Relaxed structures from a DFT study of the gas-phase silylation GaF3 + SiH4 → Ga(SiH3)F2 + HF

They can include metastable forms and fragments. Learned potentials proposed many of the starting structures.

The reactants' complex (3 F, 1 Ga, 4 H and 1 Si atoms, singlet), relaxed in ωB97X-D3(BJ):
9
pbc="F F F"
Ga -0.035 -0.79 -1.361
F -1.403 -1.347 -0.417
F -0.265 0.597 -2.39
F 1.253 -1.911 -1.7
Si 0.035 0.708 1.219
H -1.169 1.321 0.631
H -0.242 -0.37 2.185
H 0.981 1.717 1.744
H 0.846 0.077 0.089
